Relaxed structures from a DFT study of SiH2Cl2 adsorbed on a free monolayer of WS2

They can include metastable forms and reference structures, such as a clean host or a free molecule. Learned potentials proposed many of the starting structures, and made any amorphous part.

A slab (Cl2H2S32SiW16), relaxed in r2SCAN+rVV10 with the first atom held:
53
Lattice="12.6823 0 0 -6.3411 10.9832 0 0 0 24" pbc="T T F"
S 1.585 0.915 5
S 4.755 0.915 5.001
S 7.926 0.914 5.001
S 11.096 0.914 5
S 0 3.66 5
S 3.17 3.66 5.002
S 6.339 3.659 5
S 9.511 3.66 4.998
S -1.585 6.406 4.999
S 1.585 6.405 5.001
S 4.754 6.405 5
S 7.926 6.406 4.997
S -3.17 9.152 4.999
S 0 9.152 5.001
S 3.17 9.152 5
S 6.34 9.152 4.997
W 0 1.83 6.562
W 3.17 1.829 6.563
W 6.341 1.829 6.563
W 9.51 1.831 6.562
W -1.586 4.575 6.561
W 1.585 4.575 6.564
W 4.755 4.575 6.563
W 7.926 4.576 6.559
W -3.171 7.321 6.561
W 0 7.321 6.563
W 3.17 7.321 6.563
W 6.341 7.321 6.559
W -4.756 10.066 6.56
W -1.585 10.067 6.563
W 1.586 10.067 6.563
W 4.756 10.065 6.562
S 1.584 0.912 8.125
S 4.756 0.914 8.126
S 7.927 0.915 8.127
S 11.095 0.913 8.12
S -0.002 3.66 8.126
S 3.17 3.66 8.126
S 6.342 3.661 8.124
S 9.51 3.663 8.122
S -1.587 6.405 8.124
S 1.585 6.406 8.126
S 4.757 6.407 8.124
S 7.926 6.406 8.123
S 6.343 9.149 8.121
S -3.172 9.151 8.124
S 0 9.152 8.126
S 3.171 9.152 8.126
H -0.098 1.715 10.806
Cl 9.802 2.098 11.438
Cl 5.067 10.146 11.432
Si 11.595 1.171 11.753
H -0.701 1.38 13.158

A slab (Cl2H2S32SiW16), relaxed in r2SCAN+rVV10 with the first atom held:
53
Lattice="12.6823 0 0 -6.3411 10.9832 0 0 0 24" pbc="T T F"
S 1.585 0.915 5
S 4.755 0.916 4.999
S 7.927 0.915 5
S 11.097 0.915 5.001
S 0 3.66 5.001
S 3.17 3.661 5
S 6.341 3.661 5
S 9.512 3.661 5.001
S -1.585 6.406 5
S 1.585 6.407 5.001
S 4.755 6.407 5
S 7.926 6.406 5
S -3.172 9.152 4.999
S 0 9.152 5
S 3.17 9.153 5.001
S 6.341 9.153 5
W 0 1.83 6.563
W 3.17 1.831 6.563
W 6.341 1.831 6.561
W 9.512 1.83 6.564
W -1.585 4.576 6.564
W 1.585 4.576 6.562
W 4.756 4.576 6.562
W 7.926 4.576 6.563
W -3.171 7.321 6.561
W 0 7.322 6.563
W 3.17 7.322 6.563
W 6.341 7.322 6.562
W -4.757 10.068 6.563
W -1.585 10.068 6.56
W 1.585 10.068 6.563
W 4.756 10.068 6.562
S 1.585 0.915 8.125
S 4.756 0.915 8.122
S 7.926 0.915 8.125
S 11.098 0.915 8.126
S 0 3.66 8.126
S 3.17 3.662 8.124
S 6.34 3.66 8.125
S 9.511 3.661 8.126
S -1.586 6.407 8.125
S 1.585 6.407 8.125
S 4.756 6.407 8.125
S 7.926 6.407 8.125
S -3.17 9.152 8.122
S -0.002 9.153 8.125
S 3.17 9.152 8.125
S 6.34 9.152 8.124
H -1.935 10.268 10.87
Cl 3.271 1.869 11.42
Cl -4.74 9.954 11.42
Si -2.939 10.847 11.781
H -2.599 10.651 13.201

A slab (Cl2H2S32SiW16), relaxed in r2SCAN+rVV10 with the first atom held:
53
Lattice="12.6823 0 0 -6.3411 10.9832 0 0 0 24" pbc="T T F"
S 1.585 0.915 5
S 4.756 0.917 5.001
S 7.926 0.917 5.001
S 11.096 0.917 5.001
S -0.001 3.663 4.998
S 3.17 3.662 5.001
S 6.34 3.663 5.002
S 9.509 3.662 5
S -1.587 6.41 4.999
S 1.585 6.408 5
S 4.754 6.407 5.001
S 7.925 6.408 5
S -3.172 9.154 5
S 0 9.154 5
S 3.17 9.154 5.001
S 6.339 9.154 5
W -0.002 1.833 6.562
W 3.17 1.831 6.563
W 6.341 1.832 6.563
W 9.512 1.832 6.563
W -1.587 4.579 6.559
W 1.584 4.578 6.562
W 4.754 4.577 6.564
W 7.925 4.578 6.563
W -3.172 7.324 6.562
W -0.001 7.323 6.562
W 3.17 7.323 6.563
W 6.34 7.323 6.562
W -4.757 10.068 6.563
W -1.586 10.069 6.562
W 1.584 10.069 6.563
W 4.755 10.07 6.563
S 1.583 0.916 8.121
S 4.756 0.915 8.124
S 7.926 0.917 8.126
S 11.097 0.917 8.127
S -0.004 3.666 8.121
S 3.168 3.661 8.127
S 6.34 3.662 8.126
S 9.512 3.663 8.125
S -1.587 6.408 8.124
S 1.584 6.408 8.125
S 4.755 6.408 8.126
S 7.926 6.409 8.125
S -3.171 9.154 8.125
S -0.001 9.153 8.125
S 3.17 9.154 8.125
S 6.339 9.153 8.124
H 3.2 1.367 10.848
Cl -4.862 10.116 11.434
Cl 0.571 2.35 11.485
Si 2.111 1.043 11.787
H 2.529 1.139 13.196

A slab (Cl2H2S32SiW16), relaxed in r2SCAN+rVV10 with the first atom held:
53
Lattice="12.6823 0 0 -6.3411 10.9832 0 0 0 24" pbc="T T F"
S 1.585 0.915 5
S 4.755 0.915 5.001
S 7.926 0.916 5
S 11.095 0.915 5
S -0.001 3.662 4.999
S 3.169 3.661 4.999
S 6.34 3.662 4.999
S 9.51 3.661 5
S -1.587 6.409 5
S 1.583 6.407 4.999
S 4.756 6.408 4.999
S 7.926 6.408 5.001
S -3.171 9.153 5.002
S -0.002 9.154 5.001
S 3.169 9.153 4.999
S 6.34 9.153 5.001
W -0.001 1.831 6.561
W 3.17 1.831 6.563
W 6.34 1.832 6.562
W 9.511 1.831 6.563
W -1.586 4.577 6.561
W 1.584 4.577 6.561
W 4.754 4.577 6.56
W 7.925 4.577 6.562
W -3.172 7.323 6.564
W -0.001 7.323 6.563
W 3.17 7.322 6.56
W 6.34 7.323 6.563
W -4.757 10.068 6.564
W -1.586 10.069 6.564
W 1.585 10.068 6.562
W 4.755 10.068 6.562
S 1.584 0.917 8.125
S 4.755 0.917 8.126
S 7.924 0.915 8.124
S 11.098 0.915 8.122
S -0.001 3.661 8.124
S 3.17 3.662 8.124
S 6.338 3.663 8.123
S 9.511 3.664 8.123
S -1.586 6.407 8.125
S 1.585 6.407 8.124
S 4.754 6.407 8.124
S 7.925 6.407 8.126
S -3.172 9.153 8.126
S 0 9.153 8.126
S 3.169 9.15 8.123
S 6.339 9.153 8.126
H 10.707 2.513 10.897
Cl 7.898 2.823 11.423
Cl 3.231 10.908 11.422
Si 9.696 1.929 11.796
H 10.022 2.116 13.219
